Relaxed point defects in Ba2Sb2O7 (Imma)

Each is one defect in a periodic cell, named by the atoms that it adds and removes. Nearby atoms may have rearranged, and its site needn't be the most stable one. Unless it was free, the lattice is the bulk crystal's, which may come from another functional.

O in place of one Sb atom (Ba16O57Sb15, charge -1), loosely relaxed in r2SCAN:
88
Lattice="7.6886 0 -7.9891 7.6886 0 7.9891 7.6886 -10.6183 0" pbc="T T T"
Ba 15.378 -10.596 -7.89
O 11.438 -4.344 -6.326
Sb 13.389 -7.89 -6.013
Ba 9.561 -2.601 -5.78
O 11.429 -7.829 -5.315
O 7.69 -0.576 -5.11
O 13.862 -6.452 -4.676
O 13.485 -9.103 -4.542
O 17.271 -9.101 -4.545
O 15.38 -10.097 -4.309
Ba 11.536 -5.31 -3.993
Ba 11.553 -0.057 -3.948
O 13.903 -4.046 -3.353
O 5.896 -1.507 -3.39
O 9.483 -1.508 -3.394
O 9.203 -4.189 -3.295
O 15.379 -10.324 -3.005
O 11.636 -2.775 -2.688
O 15.375 -6.272 -2.377
O 7.689 -6.353 -2.314
Ba 13.493 -7.992 -2.071
Ba 17.262 -7.988 -2.07
Ba 9.633 -7.988 -2.029
Sb 5.718 -2.725 -1.967
Sb 9.66 -2.725 -1.968
Sb 13.488 -2.658 -1.98
O 11.622 -6.273 -1.653
O 11.595 -9.677 -1.637
O 19.159 -9.675 -1.637
O 7.689 -2.693 -1.196
O 15.378 -2.617 -1.194
O 5.311 -4.073 -0.57
O 10.07 -4.072 -0.57
O 13.098 -4.023 -0.571
O 17.659 -4.023 -0.571
O 5.333 -1.311 -0.551
O 10.045 -1.309 -0.553
O 2.304 -1.224 -0.634
O 13.075 -1.222 -0.636
Ba 7.688 -0.051 -0.178
Ba 7.689 -5.319 -0.001
Sb 11.619 -5.303 0.004
Ba 15.377 -5.285 0.011
Sb 19.138 -5.303 0.005
Sb 3.84 -0.003 0.012
Sb 11.538 -0.003 0.012
O 13.081 -9.391 0.615
O 17.674 -9.39 0.615
O 10.033 -9.309 0.576
O 20.721 -9.31 0.576
O 13.1 -6.599 0.567
O 17.654 -6.598 0.566
O 5.314 -6.541 0.578
O 10.064 -6.541 0.576
O 15.377 -8.008 1.174
O 7.69 -7.973 1.275
O 11.631 -4.345 1.663
O 3.77 -0.925 1.669
O 11.608 -0.928 1.668
Sb 13.491 -7.974 1.975
Sb 17.263 -7.973 1.974
Sb 9.678 -7.888 1.975
Ba 5.742 -2.631 1.992
Ba 9.635 -2.633 1.99
Ba 13.508 -2.603 2.214
O 7.691 -0.848 2.234
O 7.689 -4.284 2.322
O 15.38 -4.356 2.392
O 11.636 -7.829 2.675
O 9.203 -6.452 3.312
O 13.889 -9.333 3.405
O 16.866 -9.332 3.405
O 13.908 -6.593 3.357
O 16.848 -6.594 3.358
Sb 15.379 -5.369 4.03
Sb 7.688 -5.265 3.969
Ba 11.531 -5.308 3.994
Ba 11.513 -0.052 4.041
Sb 7.69 -0.006 3.974
O 9.162 -4.046 4.636
O 6.221 -1.31 4.562
O 9.159 -1.308 4.563
O 13.866 -4.187 4.693
O 11.431 -2.777 5.302
O 15.378 -9.758 5.7
Ba 13.435 -7.988 5.957
Sb 9.579 -2.659 6.008
O 11.446 -6.271 6.337

O in place of one Sb atom (Ba16O57Sb15, charge -3), loosely relaxed in r2SCAN:
88
Lattice="7.6886 0 -7.9891 7.6886 0 7.9891 7.6886 -10.6183 0" pbc="T T T"
O 12.89 -6.541 -7.387
O 11.54 -4.259 -6.383
Sb 13.4 -7.971 -6.064
Ba 9.573 -2.607 -6.032
O 7.524 -1.086 -5.68
O 11.541 -7.978 -5.176
O 17.08 -9.837 -4.935
O 13.891 -9.382 -4.658
O 13.855 -6.583 -4.662
O 9.224 -6.597 -4.48
Ba 11.551 -5.261 -4.083
Sb 7.637 -0.112 -4.065
Sb 7.727 -5.263 -3.934
O 6.193 -3.963 -3.431
O 9.229 -3.989 -3.427
O 9.191 -1.297 -3.431
O 13.845 -4.096 -3.284
O 6.143 -1.219 -3.314
Ba 17.415 -7.931 -2.824
O 11.542 -2.632 -2.75
O 15.53 -9.656 -2.503
O 15.379 -6.315 -2.343
Ba 13.483 -8.008 -2.22
O 7.709 -6.068 -2.201
Sb 5.774 -2.678 -1.984
Sb 13.459 -2.666 -1.975
Sb 9.593 -2.647 -2.005
Ba 9.616 -7.872 -1.889
O 11.804 -6.185 -1.785
O 19.1 -9.642 -1.653
O 11.51 -9.665 -1.593
O 7.673 -2.583 -1.248
O 15.362 -2.623 -1.181
O 10.031 -4.005 -0.673
O 12.953 -1.256 -0.655
O 5.363 -4.05 -0.625
O 13.061 -4.019 -0.56
O 17.669 -3.994 -0.555
O 2.324 -1.246 -0.589
O 5.368 -1.243 -0.603
O 9.932 -1.233 -0.619
Sb 11.542 -5.373 -0.056
Sb 19.106 -10.597 -0.006
Ba 22.904 -10.551 0.039
Ba 15.36 -10.424 -0.041
Ba 15.383 -5.424 -0.007
Sb 19.168 -5.283 -0.008
Sb 3.872 -0.019 0.039
O 10.167 -6.616 0.295
Ba 7.86 -5.613 0.374
O 20.527 -9.393 0.628
O 9.873 -9.569 0.686
O 17.648 -9.351 0.707
O 12.974 -9.331 0.747
O 13.065 -6.546 0.772
O 17.696 -6.506 0.767
O 7.326 -8.069 0.907
O 15.365 -7.952 1.357
O 11.458 -4.357 1.579
O 11.477 -0.986 1.634
O 3.852 -0.96 1.688
Ba 5.809 -2.591 1.797
O 9.8 -8.919 1.949
Ba 13.402 -2.769 1.865
Ba 9.547 -2.689 1.883
Sb 17.289 -7.946 2.069
Sb 13.439 -7.938 2.171
O 15.421 -4.4 2.344
O 7.756 -0.861 2.302
O 7.547 -4.183 2.431
O 11.88 -7.951 3.345
O 9.115 -6.28 3.277
O 14.008 -9.389 3.439
O 16.95 -9.335 3.456
O 14.003 -6.532 3.499
Ba 11.507 -5.327 3.873
Sb 7.692 -5.264 4.012
Ba 4.018 -0.039 4.036
Sb 7.764 0 4.017
Ba 11.531 -0.018 3.979
O 6.284 -1.336 4.605
O 9.245 -1.251 4.615
O 9.18 -3.97 4.682
O 11.54 -2.621 5.291
O 15.419 -9.685 5.687
Ba 13.433 -7.876 6.005
Sb 9.598 -2.626 6.032
O 11.389 -6.192 6.314

O in place of one Sb atom (Ba16O57Sb15, charge -5), loosely relaxed in r2SCAN:
88
Lattice="7.6886 0 -7.9891 7.6886 0 7.9891 7.6886 -10.6183 0" pbc="T T T"
Ba 7.683 -0.013 -7.768
O 11.472 -4.383 -6.364
Sb 13.451 -7.927 -6.1
Ba 9.563 -2.722 -5.596
O 11.507 -7.869 -5.273
O 13.786 -9.248 -4.814
O 16.975 -9.247 -4.818
O 13.898 -6.413 -4.819
O 9.246 -6.668 -4.497
Ba 11.521 -5.311 -4.03
Ba 4.037 -0.019 -4.027
Ba 11.337 -0.025 -3.988
O 13.82 -3.991 -3.531
O 9.27 -1.452 -3.275
O 6.1 -1.444 -3.264
O 6.216 -4.258 -3.184
O 9.166 -4.259 -3.191
O 11.556 -2.776 -2.753
Ba 13.455 -7.879 -2.462
Ba 17.309 -7.85 -2.481
O 15.375 -6.063 -2.485
O 7.69 -6.5 -2.26
O 15.397 -9.345 -2.247
Sb 13.458 -2.642 -2.076
Ba 9.668 -8.109 -1.985
Sb 5.762 -2.723 -1.934
Sb 9.613 -2.727 -1.942
O 11.727 -9.692 -1.671
O 11.532 -6.235 -1.685
O 19.004 -9.657 -1.649
O 15.377 -2.715 -1.521
O 7.69 -2.761 -1.116
O 15.391 -8.416 -1.044
O 13.029 -1.143 -0.856
O 2.345 -1.186 -0.801
O 13.065 -4.042 -0.686
O 5.319 -4.054 -0.537
O 10.059 -4.056 -0.543
O 5.305 -1.354 -0.508
O 10.076 -1.353 -0.522
Ba 7.69 -0.077 -0.169
Ba 7.688 -5.318 -0.032
Sb 11.6 -5.321 -0.025
Ba 15.376 -5.274 -0.015
Sb 19.156 -5.321 -0.025
Sb 3.846 -0.012 -0.026
Sb 11.531 -0.01 -0.026
O 10.076 -9.289 0.448
O 20.675 -9.286 0.457
O 5.32 -6.568 0.528
O 10.059 -6.576 0.51
O 13.071 -6.6 0.621
O 17.69 -6.608 0.621
O 13.037 -9.467 0.766
O 17.719 -9.496 0.804
O 7.688 -7.877 1.068
O 15.363 -2.136 1.202
O 15.378 -7.91 1.466
O 11.581 -4.394 1.629
O 11.743 -0.973 1.602
O 3.658 -0.941 1.625
Sb 9.618 -7.927 1.882
Ba 9.687 -2.565 1.943
Sb 13.461 -8 2.028
Sb 17.294 -8.002 2.031
Ba 5.69 -2.563 1.951
O 7.686 -4.173 2.216
O 7.694 -0.874 2.277
Ba 13.498 -2.743 2.413
O 15.381 -4.6 2.457
O 11.559 -7.865 2.709
O 9.168 -6.406 3.158
O 13.842 -9.369 3.466
O 16.908 -9.363 3.474
O 13.821 -6.667 3.492
Sb 7.687 -5.164 3.846
Ba 11.545 -5.308 3.968
Sb 7.69 -0.025 3.984
Sb 15.379 -5.496 4.108
O 9.242 -3.986 4.454
O 6.142 -1.293 4.47
O 9.247 -1.283 4.485
O 11.51 -2.776 5.241
O 15.378 -9.842 5.718
Sb 9.609 -2.645 5.917
Ba 13.402 -8.113 6.008
O 11.556 -6.239 6.309
O 9.994 -4.067 7.288

O in place of one Sb atom (Ba16O57Sb15, charge +2, atomic moments summing to 0.9 μB), loosely relaxed in r2SCAN:
88
Lattice="7.6886 0 -7.9891 7.6886 0 7.9891 7.6886 -10.6183 0" pbc="T T T"
Sb 11.497 -5.286 -7.961
Ba 15.345 -10.565 -7.928
O 13 -6.534 -7.363
O 11.441 -4.288 -6.335
Ba 9.573 -2.658 -6.177
Sb 13.375 -7.925 -6.028
O 11.445 -7.897 -5.26
O 13.631 -9.277 -4.709
O 13.863 -6.534 -4.646
O 17.081 -9.21 -4.46
O 15.738 -9.695 -4.112
Ba 11.513 -5.297 -4.034
Ba 3.883 -0.052 -3.991
Ba 11.544 -0.093 -3.987
O 7.688 -1.792 -3.926
O 9.195 -4.096 -3.364
O 13.859 -4.04 -3.373
O 8.925 -1.387 -3.29
O 6.509 -1.329 -3.233
O 15.611 -9.594 -2.787
O 11.496 -2.655 -2.75
O 15.383 -6.274 -2.383
O 7.647 -6.24 -2.347
Ba 13.455 -7.986 -2.198
Ba 9.602 -7.94 -2.093
Sb 13.465 -2.647 -2.019
Sb 5.76 -2.785 -1.916
Sb 9.614 -2.805 -1.919
Ba 17.371 -7.833 -1.792
O 11.521 -9.659 -1.653
O 19.146 -9.691 -1.705
O 11.611 -6.247 -1.691
O 7.69 -2.78 -1.151
O 15.372 -2.62 -1.209
O 5.353 -1.263 -0.686
O 10.011 -1.3 -0.661
O 10.05 -4.116 -0.557
O 13.053 -4.002 -0.605
O 2.303 -1.246 -0.637
O 13.047 -1.244 -0.648
O 5.344 -4.059 -0.51
Ba 7.686 0.001 -0.195
Sb 11.527 -10.611 -0.015
Sb 19.204 -10.599 -0.036
Ba 7.678 -5.381 0.035
Sb 11.599 -5.338 -0.021
Ba 15.342 -5.345 -0.018
O 20.697 -9.295 0.51
O 10.069 -6.574 0.523
O 13.056 -9.399 0.612
O 17.686 -9.351 0.594
O 13.054 -6.624 0.585
O 17.693 -6.56 0.615
O 9.99 -9.381 0.677
O 15.374 -8.005 1.204
O 7.703 -7.994 1.257
O 11.614 -4.366 1.631
O 3.8 -0.96 1.622
O 11.559 -0.919 1.619
Ba 13.436 -2.663 1.837
Sb 9.643 -7.864 1.914
Sb 13.46 -7.998 1.98
Sb 17.264 -7.975 2.004
Ba 5.785 -2.627 1.993
Ba 9.606 -2.642 1.987
O 7.697 -0.835 2.237
O 7.687 -4.328 2.339
O 15.351 -4.34 2.337
O 11.519 -7.972 2.721
O 13.858 -6.594 3.345
O 9.194 -6.528 3.299
O 13.852 -9.35 3.414
O 16.891 -9.346 3.421
O 16.829 -6.581 3.363
Sb 7.673 -5.297 3.973
Ba 11.523 -5.315 3.967
Sb 15.352 -5.319 3.977
Sb 7.698 -0.006 3.968
O 6.193 -1.301 4.55
O 9.193 -1.305 4.543
O 13.837 -4.065 4.613
O 9.193 -4.046 4.615
O 11.566 -2.65 5.241
O 15.381 -9.775 5.7
Ba 13.45 -7.988 5.904
Sb 9.594 -2.645 5.968
O 11.572 -6.182 6.343
O 10.003 -4.012 7.375

O in place of one Sb atom (Ba16O57Sb15, charge -2, atomic moments summing to 0.9 μB), loosely relaxed in r2SCAN:
88
Lattice="7.6886 0 -7.9891 7.6886 0 7.9891 7.6886 -10.6183 0" pbc="T T T"
O 12.895 -6.567 -7.377
O 11.548 -4.26 -6.382
Sb 13.405 -7.982 -6.035
Ba 9.582 -2.629 -6.01
O 7.572 -1.023 -5.665
O 11.536 -7.99 -5.184
O 17.09 -9.654 -4.969
O 13.858 -6.601 -4.651
O 13.892 -9.394 -4.612
O 9.203 -6.591 -4.513
Ba 11.546 -5.284 -4.091
Sb 7.579 -0.15 -4.001
Sb 7.7 -5.279 -3.949
O 9.21 -3.989 -3.443
O 9.186 -1.277 -3.445
O 13.848 -4.075 -3.311
O 6.113 -1.238 -3.282
O 11.54 -2.628 -2.776
Ba 17.385 -7.898 -2.693
O 15.553 -9.669 -2.486
O 15.347 -6.304 -2.333
O 7.698 -6.077 -2.217
Ba 13.487 -8.015 -2.103
Ba 9.625 -7.857 -1.953
Sb 5.772 -2.73 -1.969
Sb 9.6 -2.659 -2.018
Sb 13.458 -2.665 -1.986
O 11.819 -6.178 -1.802
O 11.465 -9.691 -1.582
O 19.116 -9.609 -1.635
O 7.68 -2.595 -1.271
O 15.364 -2.614 -1.176
O 10.041 -4.007 -0.684
O 12.962 -1.239 -0.676
O 5.39 -4.081 -0.604
O 13.059 -4.006 -0.572
O 5.389 -1.295 -0.573
O 2.334 -1.242 -0.556
O 9.953 -1.232 -0.648
O 17.685 -3.987 -0.55
Sb 11.553 -5.37 -0.073
Sb 19.116 -10.594 -0.001
Ba 22.923 -10.571 0
Ba 15.392 -10.482 -0.025
Ba 15.398 -5.39 -0.008
Sb 19.186 -5.286 0
Sb 3.926 -0.077 0.011
O 10.159 -6.601 0.256
Ba 7.845 -5.61 0.351
O 13.005 -9.358 0.672
O 17.655 -9.357 0.702
O 20.554 -9.413 0.652
O 13.084 -6.586 0.698
O 17.705 -6.518 0.742
O 9.889 -9.479 0.754
O 7.351 -8.086 0.944
O 15.368 -7.965 1.328
O 11.497 -4.376 1.576
O 11.474 -0.991 1.632
O 3.814 -0.894 1.708
Ba 13.412 -2.74 1.838
O 9.716 -8.8 1.941
Ba 9.569 -2.702 1.885
Ba 5.785 -2.58 1.93
Sb 13.459 -7.957 2.11
Sb 17.29 -7.946 2.051
O 15.387 -4.399 2.345
O 7.781 -0.883 2.317
O 7.558 -4.209 2.415
O 11.807 -8.001 3.15
O 9.125 -6.295 3.314
O 13.982 -9.408 3.392
O 16.937 -9.328 3.438
O 13.966 -6.57 3.485
Ba 11.503 -5.353 3.869
Sb 15.449 -10.603 4.01
Sb 7.687 -5.27 4.016
Ba 11.512 -0.01 3.97
Ba 4.01 -0.029 4.079
O 13.859 -3.982 4.55
O 6.274 -1.318 4.605
O 9.173 -3.964 4.685
O 9.239 -1.227 4.653
O 11.541 -2.628 5.313
O 15.398 -9.65 5.669
Sb 9.602 -2.626 6.038
Ba 13.445 -7.864 6.087
O 11.413 -6.18 6.315

Ba in place of one O atom (Ba17O55Sb16, charge +2), loosely relaxed in r2SCAN:
88
Lattice="7.6886 0 -7.9891 7.6886 0 7.9891 7.6886 -10.6183 0" pbc="T T T"
Ba 15.382 -10.427 -7.734
O 12.908 -6.449 -7.288
O 11.478 -4.155 -6.42
Sb 13.304 -7.901 -6.016
Ba 9.57 -2.48 -6.036
O 7.332 -1.222 -5.65
O 11.491 -7.938 -5.117
O 16.791 -9.986 -5.045
O 13.888 -9.289 -4.63
O 13.806 -6.473 -4.477
Ba 15.966 -7.808 -4.213
Ba 11.413 -5.251 -4.159
Ba 19.163 -10.588 -3.981
Sb 7.664 -0.259 -4.034
Sb 7.701 -5.324 -3.934
Sb 15.095 -4.894 -3.779
O 13.608 -3.829 -3.361
O 9.143 -1.442 -3.394
O 6.135 -1.283 -3.265
O 9.197 -4.142 -3.236
O 11.503 -2.532 -2.657
O 15.543 -9.687 -2.495
O 7.652 -6.332 -2.316
O 15.479 -6.081 -2.343
Ba 9.72 -8 -2.219
Sb 5.765 -2.72 -1.973
Sb 9.601 -2.688 -1.95
Sb 13.397 -2.457 -1.919
O 11.74 -9.815 -1.779
Ba 13.442 -7.968 -1.833
O 11.834 -6.037 -1.848
O 19.058 -9.645 -1.612
O 15.352 -2.663 -1.317
Ba 17.261 -7.963 -1.231
O 7.674 -2.7 -1.188
O 5.354 -4.121 -0.655
O 10.067 -3.993 -0.562
O 5.389 -1.389 -0.555
O 2.359 -1.27 -0.606
O 9.983 -1.257 -0.596
O 13.101 -1.063 -0.614
O 13.05 -3.844 -0.502
Sb 11.619 -5.238 -0.142
Sb 3.948 -0.069 -0.099
Ba 7.678 -0.073 -0.063
Ba 7.693 -5.372 -0.003
Sb 3.799 -5.231 0.007
Sb 11.501 -0.022 0.023
O 10.181 -6.618 0.053
Ba 15.37 -5.176 0.091
O 10.191 -9.343 0.255
O 13.108 -6.587 0.54
O 13.117 -9.332 0.561
O 20.563 -9.291 0.627
O 17.718 -9.411 0.806
O 17.728 -6.492 0.82
O 15.471 -7.952 1.176
O 7.425 -7.835 1.219
Sb 10.113 -7.904 1.508
O 11.551 -1.075 1.598
O 3.911 -0.845 1.632
O 11.365 -4.674 1.667
Ba 9.592 -2.679 1.941
Ba 5.781 -2.592 1.917
Sb 13.609 -7.957 1.966
Sb 17.29 -7.968 2.113
Ba 13.298 -2.902 2.136
O 7.72 -0.901 2.348
O 7.72 -4.505 2.402
O 15.486 -4.343 2.43
O 11.76 -7.98 2.668
O 13.907 -6.514 3.321
O 13.965 -9.3 3.402
O 16.89 -9.347 3.448
O 16.84 -6.622 3.46
Ba 11.576 -0.017 3.871
Sb 15.391 -10.615 4.034
Ba 11.56 -5.321 4.106
O 13.851 -4.087 4.635
O 9.137 -3.955 4.564
O 9.234 -1.258 4.58
O 6.155 -1.207 4.594
O 11.535 -2.702 5.236
O 15.432 -9.742 5.736
Ba 13.463 -8.052 6.015
Sb 9.609 -2.588 5.987
O 11.425 -6.318 6.403
O 9.979 -4.048 7.298

Ba in place of one O atom (Ba17O55Sb16, charge +4), loosely relaxed in r2SCAN:
88
Lattice="7.6886 0 -7.9891 7.6886 0 7.9891 7.6886 -10.6183 0" pbc="T T T"
Ba 7.67 -0.029 -7.94
O 13.032 -6.564 -7.345
O 11.565 -4.263 -6.37
Sb 13.335 -7.925 -5.969
Ba 9.631 -2.581 -5.947
O 7.495 -1.11 -5.649
O 16.99 -9.706 -5.244
O 11.505 -7.965 -5.113
O 14.018 -9.252 -4.603
O 13.862 -6.54 -4.556
Ba 16.123 -7.626 -4.142
Ba 11.419 -5.309 -4.07
Sb 7.652 -0.187 -4.025
Ba 19.189 -10.586 -3.936
Sb 7.676 -5.303 -3.949
Sb 15.115 -4.794 -3.766
O 13.551 -3.844 -3.397
O 9.163 -1.325 -3.412
O 9.18 -4.053 -3.322
O 6.163 -1.225 -3.254
O 11.474 -2.537 -2.688
O 15.675 -9.573 -2.574
O 15.374 -6.031 -2.352
O 7.665 -6.266 -2.316
Ba 9.669 -7.991 -2.217
Sb 5.778 -2.715 -1.989
Sb 9.591 -2.666 -1.966
Sb 13.353 -2.508 -1.926
O 11.819 -9.849 -1.79
Ba 13.43 -7.942 -1.79
O 11.618 -6.184 -1.707
O 19.122 -9.612 -1.561
O 15.332 -2.707 -1.342
Ba 17.305 -7.951 -1.185
O 7.686 -2.673 -1.219
O 5.377 -4.128 -0.663
O 10.038 -4.024 -0.582
O 13.02 -3.941 -0.567
O 2.38 -1.344 -0.597
O 9.984 -1.24 -0.606
O 13.052 -1.144 -0.59
O 5.42 -1.411 -0.541
Sb 3.952 -0.134 -0.139
Ba 7.666 -0.022 -0.084
O 10.086 -9.465 0.008
Sb 3.849 -5.258 0.014
Ba 7.721 -5.348 0.014
Sb 11.554 -5.278 -0.041
Sb 11.512 -0.012 0.047
Ba 15.377 -5.214 0.095
O 10.082 -6.657 0.447
O 13.017 -9.296 0.578
O 13.07 -6.563 0.597
O 20.702 -9.334 0.686
O 17.733 -9.41 0.828
O 17.768 -6.508 0.845
O 15.42 -7.957 1.211
O 7.86 -7.887 1.256
Sb 9.881 -8.302 1.433
O 11.555 -1.048 1.619
O 3.863 -0.811 1.627
O 11.406 -4.524 1.693
Ba 5.762 -2.569 1.925
Ba 9.578 -2.635 1.897
Sb 13.499 -7.949 1.982
Ba 13.366 -2.813 2.039
Sb 17.266 -7.966 2.129
O 7.687 -0.856 2.317
O 7.709 -4.459 2.412
O 15.435 -4.36 2.402
O 11.424 -7.945 2.635
O 13.841 -9.3 3.391
O 13.827 -6.554 3.365
O 16.856 -9.338 3.463
O 16.82 -6.604 3.458
Ba 11.535 -0.018 3.889
Sb 15.353 -10.616 4.016
Ba 11.569 -5.276 4.09
O 9.178 -3.97 4.566
O 13.848 -4.041 4.589
O 9.197 -1.265 4.602
O 6.146 -1.236 4.603
O 11.55 -2.676 5.239
O 15.364 -9.706 5.683
Ba 13.466 -7.988 5.991
Sb 9.629 -2.619 5.99
O 11.442 -6.315 6.406
O 10.007 -4.078 7.314

Ba in place of one O atom (Ba17O55Sb16, charge +3, atomic moments summing to 0.8 μB), loosely relaxed in r2SCAN:
88
Lattice="7.6886 0 -7.9891 7.6886 0 7.9891 7.6886 -10.6183 0" pbc="T T T"
Ba 15.355 -10.556 -7.858
O 12.981 -6.492 -7.317
O 11.53 -4.202 -6.395
Sb 13.364 -7.91 -6.012
Ba 9.606 -2.539 -6.007
O 7.423 -1.173 -5.659
O 16.888 -9.842 -5.161
O 11.526 -7.949 -5.126
O 13.971 -9.27 -4.615
O 9.145 -6.617 -4.518
O 13.852 -6.491 -4.508
Ba 16.034 -7.716 -4.128
Ba 11.419 -5.288 -4.118
Sb 7.683 -0.206 -4.056
Ba 19.195 -10.605 -3.942
Sb 7.688 -5.317 -3.941
Sb 15.097 -4.85 -3.788
O 13.571 -3.853 -3.367
O 9.167 -1.378 -3.423
O 9.189 -4.098 -3.28
O 6.169 -1.246 -3.272
O 11.489 -2.539 -2.676
O 15.624 -9.632 -2.539
O 7.651 -6.299 -2.315
O 15.429 -6.034 -2.336
Ba 9.685 -7.993 -2.193
Sb 5.776 -2.708 -1.993
Sb 9.598 -2.675 -1.966
Sb 13.376 -2.494 -1.921
O 11.761 -9.82 -1.782
Ba 13.427 -7.948 -1.805
O 11.682 -6.129 -1.763
O 19.076 -9.616 -1.588
O 15.343 -2.676 -1.32
Ba 17.282 -7.94 -1.187
O 7.683 -2.678 -1.216
O 5.365 -4.111 -0.665
O 10.046 -4.01 -0.572
O 5.407 -1.39 -0.559
O 2.374 -1.312 -0.606
O 9.987 -1.247 -0.608
O 13.071 -1.094 -0.626
O 13.022 -3.9 -0.53
Sb 11.566 -5.27 -0.075
Sb 3.949 -0.104 -0.123
Ba 7.677 -0.043 -0.083
Ba 7.703 -5.346 0.002
Sb 3.834 -5.241 0.012
Sb 11.507 -0.009 0.031
O 10.112 -9.421 0.134
Ba 15.366 -5.19 0.099
O 10.1 -6.659 0.282
O 13.068 -9.317 0.562
O 20.636 -9.307 0.641
O 13.078 -6.578 0.572
O 17.728 -9.411 0.824
O 17.755 -6.49 0.848
O 15.448 -7.952 1.204
O 7.596 -7.865 1.245
Sb 9.954 -8.17 1.514
O 11.566 -1.058 1.601
O 3.884 -0.818 1.63
O 11.377 -4.595 1.693
Ba 5.776 -2.567 1.919
Ba 9.589 -2.648 1.921
Sb 13.546 -7.96 1.976
Sb 17.291 -7.965 2.131
Ba 13.332 -2.86 2.102
O 7.713 -0.868 2.322
O 7.7 -4.453 2.397
O 15.462 -4.354 2.419
O 11.606 -8.003 2.661
O 13.862 -6.538 3.344
O 13.906 -9.308 3.395
O 16.885 -9.339 3.466
Ba 11.574 -0.002 3.874
Sb 7.691 0 4.021
Ba 11.558 -5.303 4.105
O 13.848 -4.066 4.609
O 9.15 -3.958 4.555
O 9.224 -1.258 4.587
O 6.166 -1.242 4.589
O 11.546 -2.684 5.226
O 15.391 -9.727 5.704
Ba 13.456 -8.02 5.986
Sb 9.619 -2.606 5.981
O 11.438 -6.318 6.411
O 9.995 -4.066 7.301

Sb in place of one O atom (Ba16O55Sb17, charge +1), loosely relaxed in r2SCAN:
88
Lattice="7.6886 0 -7.9891 7.6886 0 7.9891 7.6886 -10.6183 0" pbc="T T T"
Ba 15.396 -10.509 -7.805
O 12.917 -6.568 -7.447
O 11.575 -4.33 -6.375
Sb 13.153 -7.976 -6.129
Ba 9.629 -2.67 -6.018
O 7.539 -1.239 -5.644
O 11.403 -8.057 -5.232
O 16.696 -9.735 -4.863
O 13.961 -9.413 -4.717
O 13.647 -6.845 -4.585
O 9.193 -6.597 -4.582
Sb 15.518 -7.961 -4.443
Ba 11.573 -5.285 -4.058
Ba 19.173 -10.58 -3.983
Sb 7.719 -5.315 -3.952
Sb 7.676 -0.308 -3.99
O 9.245 -4.096 -3.359
O 9.219 -1.392 -3.383
O 13.888 -3.965 -3.323
O 6.13 -1.319 -3.31
O 11.556 -2.637 -2.738
O 15.39 -9.713 -2.479
O 7.706 -6.25 -2.29
Ba 9.693 -7.955 -2.157
O 15.35 -6.225 -2.224
Sb 5.768 -2.721 -1.957
Sb 9.636 -2.722 -1.987
Sb 13.469 -2.563 -1.974
O 11.699 -6.146 -1.754
O 11.669 -9.755 -1.717
O 19.124 -9.663 -1.668
Ba 13.484 -7.932 -1.719
Ba 17.214 -7.955 -1.534
O 7.698 -2.686 -1.261
O 15.391 -2.575 -1.233
O 5.357 -4.131 -0.661
O 10.04 -4.031 -0.599
O 10.017 -1.296 -0.631
O 2.34 -1.206 -0.58
O 13.068 -1.181 -0.633
O 13.032 -3.914 -0.541
O 5.368 -1.365 -0.537
Sb 11.581 -5.251 -0.085
Ba 7.681 -0.106 -0.059
Ba 15.38 -5.144 -0.017
Sb 3.917 -0.024 -0.046
Sb 11.498 -0.036 -0.045
Ba 7.665 -5.336 0.098
O 10.119 -6.573 0.266
O 10.158 -9.287 0.4
O 20.637 -9.345 0.511
O 13.095 -9.35 0.629
O 13.068 -6.563 0.623
O 17.684 -9.391 0.671
O 17.701 -6.543 0.696
O 15.409 -7.963 1.154
O 7.428 -7.882 1.444
O 11.59 -0.935 1.616
Sb 10.051 -7.881 1.724
O 11.396 -4.53 1.668
O 3.784 -0.831 1.656
Sb 17.231 -7.973 2.023
Sb 13.586 -7.949 1.999
Ba 13.355 -2.808 2.016
Ba 9.612 -2.576 2.006
Ba 5.714 -2.527 2.13
O 7.628 -4.066 2.267
O 7.704 -0.841 2.347
O 15.412 -4.391 2.386
O 11.755 -7.961 2.767
O 13.929 -9.309 3.418
O 16.858 -9.316 3.425
O 13.932 -6.564 3.389
Sb 15.388 -10.582 4.043
Sb 7.775 -5.04 4.045
Ba 11.559 -0.009 3.955
Ba 11.563 -5.271 4.062
O 13.864 -4.066 4.614
O 9.294 -3.884 4.643
O 6.173 -1.214 4.607
O 9.228 -1.192 4.618
O 11.562 -2.624 5.277
O 15.394 -9.685 5.737
Ba 13.44 -7.964 5.894
Sb 9.639 -2.537 6.029
O 11.406 -6.262 6.331
O 10.034 -3.963 7.392
Sb 11.488 -5.263 7.96
